Relaxed surfaces of EuF2 (Fm-3m)

Miller indices refer to the conventional cell with roughly a = 5.8 Å. A slab's termination, or an adsorbate's site, needn't be the most stable one. Unless it was free, the lattice is the bulk crystal's, which may come from another functional.

A (111) slab (3 Eu and 6 F atoms, net moment 21 μB), relaxed in r2SCAN:
9
Lattice="4.1061 0 0 -2.0531 3.556 0 0 0 23.8416" pbc="T T F"
F 2.053 1.185 7.805
Eu 0 0 8.586
F 0 2.371 9.44
F 0 0 11.066
Eu 0 2.371 11.921
F 2.053 1.185 12.775
F 0 2.371 14.402
Eu 2.053 1.185 15.256
F 0 0 16.037

A (111) slab with CO added as an adsorbate (1 C, 9 Eu, 18 F and 1 O atoms, net moment 63 μB), relaxed in r2SCAN with the first 15 atoms held:
29
Lattice="0 7.112 0 -6.1592 3.556 0 0 0 23.8416" pbc="T T F"
F -2.053 1.185 6.555
F -4.106 4.741 6.555
F 0 4.741 6.555
Eu 0 0 7.336
Eu -2.053 3.556 7.336
Eu -4.106 7.112 7.336
F -4.106 2.371 8.19
F 0 2.371 8.19
F -2.053 5.927 8.19
F 0 0 9.816
F -2.053 3.556 9.816
F -4.106 7.112 9.816
Eu -4.106 2.371 10.671
Eu 0 2.371 10.671
Eu -2.053 5.927 10.671
F -2.053 1.187 11.483
F -4.107 4.74 11.505
F -6.158 8.296 11.505
F -0.029 2.349 13.125
F -2.053 5.959 13.124
F -4.077 9.461 13.125
Eu -4.112 4.734 13.984
Eu -6.154 8.29 13.984
Eu -2.053 8.296 14.105
F -2.053 3.616 14.672
F -4.143 7.073 14.682
F -6.122 10.629 14.682
C -2.053 1.421 16.773
O -2.053 1.583 17.905

A (111) slab with CO added as an adsorbate (1 C, 9 Eu, 18 F and 1 O atoms, net moment 63 μB), relaxed in r2SCAN with the first 15 atoms held:
29
Lattice="0 7.112 0 -6.1592 3.556 0 0 0 23.8416" pbc="T T F"
F -2.053 1.185 6.555
F -4.106 4.741 6.555
F 0 4.741 6.555
Eu 0 0 7.336
Eu -2.053 3.556 7.336
Eu -4.106 7.112 7.336
F -4.106 2.371 8.19
F 0 2.371 8.19
F -2.053 5.927 8.19
F 0 0 9.816
F -2.053 3.556 9.816
F -4.106 7.112 9.816
Eu -4.106 2.371 10.671
Eu 0 2.371 10.671
Eu -2.053 5.927 10.671
F -2.059 1.189 11.503
F -4.106 4.736 11.489
F -6.153 8.301 11.503
F -4.106 2.394 13.065
F -6.143 5.92 13.106
F -2.069 5.92 13.106
Eu -2.111 1.22 14.026
Eu -6.101 8.332 14.026
Eu -4.106 4.702 14.053
F -1.954 3.591 14.622
F -4.106 7.047 14.631
F -0.099 7.147 14.622
C -4.106 2.65 16.236
O -4.106 3.74 16.641
